Relaxed structures from a DFT study of the gas-phase reaction Hf(CH3)2Cp2 + Si(OH)(CH3)(OSiH3)2 → Hf(OSi(CH3)(OSiH3)2)(CH3)Cp2 + CH4; second reactant: a molecular model of a silanol beside a methyl, surface modeled: a low-k organosilicate

They can include metastable forms and fragments. Learned potentials proposed many of the starting structures.

A free molecule (12 C, 22 H, 1 Hf, 3 O and 3 Si atoms, singlet), relaxed in ωB97X-D3(BJ):
41
pbc="F F F"
Hf -1.03 -0.021 -0.35
C -1.474 1.772 -1.647
H -1.323 2.704 -1.074
H -0.775 1.796 -2.501
H -2.496 1.811 -2.063
C 1.903 2.551 1.707
H 2.833 2.86 2.209
H 1.105 2.515 2.464
H 1.643 3.318 0.962
Si 2.123 0.908 0.893
O 0.866 0.437 0.004
O 3.434 0.949 -0.095
Si 3.553 0.446 -1.653
H 4.961 0.625 -2.083
H 3.188 -0.991 -1.78
H 2.664 1.238 -2.543
O 2.39 -0.216 2.066
Si 2.259 -1.847 2.026
H 0.827 -2.254 1.986
H 2.882 -2.404 3.251
H 2.931 -2.409 0.824
C -2.931 1.092 0.893
H -3.58 1.77 0.342
C -1.739 1.455 1.575
H -1.31 2.455 1.621
C -1.195 0.287 2.157
H -0.271 0.225 2.732
C -2.027 -0.805 1.812
H -1.879 -1.84 2.116
C -3.112 -0.301 1.041
H -3.941 -0.885 0.644
C -0.18 -1.204 -2.405
H 0.607 -0.703 -2.968
C -1.576 -1.044 -2.597
H -2.049 -0.418 -3.352
C -2.244 -1.824 -1.625
H -3.324 -1.922 -1.516
C -1.258 -2.472 -0.83
H -1.446 -3.157 -0.004
C 0.014 -2.097 -1.324
H 0.977 -2.402 -0.916

The reactants' complex (13 C, 26 H, 1 Hf, 3 O and 3 Si atoms, singlet), relaxed in ωB97X-D3(BJ):
46
pbc="F F F"
Hf 0.273 -1.701 0.757
C -0.204 -3.648 1.807
H -1.065 -3.544 2.49
H 0.639 -4.029 2.413
H -0.457 -4.44 1.08
C -1.807 -1.396 -0.111
H -2.331 -0.427 -0.042
H -2.043 -1.842 -1.09
H -2.319 -2.033 0.64
C 2.065 -3.187 -0.202
H 2.421 -4.017 0.406
C 2.574 -1.868 -0.195
H 3.408 -1.508 0.407
C 1.807 -1.093 -1.109
H 1.936 -0.034 -1.334
C 0.84 -1.949 -1.694
H 0.109 -1.656 -2.445
C 0.986 -3.234 -1.123
H 0.369 -4.105 -1.34
C 0.247 -1.061 3.196
H 0.058 -1.838 3.934
C 1.515 -0.705 2.67
H 2.47 -1.151 2.948
C 1.321 0.351 1.739
H 2.102 0.847 1.166
C -0.063 0.623 1.669
H -0.537 1.374 1.039
C -0.728 -0.254 2.567
H -1.805 -0.302 2.729
C -0.652 3.273 -3.39
H 0.028 2.866 -4.154
H -1.674 3.261 -3.8
H -0.369 4.32 -3.198
Si -0.56 2.277 -1.842
O -0.942 0.736 -2.202
H -1.072 0.095 -1.486
O -1.56 2.881 -0.69
Si -3.128 2.765 -0.224
H -3.222 1.901 0.98
H -3.629 4.122 0.108
H -3.953 2.18 -1.312
O 0.943 2.347 -1.19
Si 1.797 3.455 -0.335
H 1.158 3.719 0.978
H 3.158 2.903 -0.119
H 1.896 4.729 -1.096
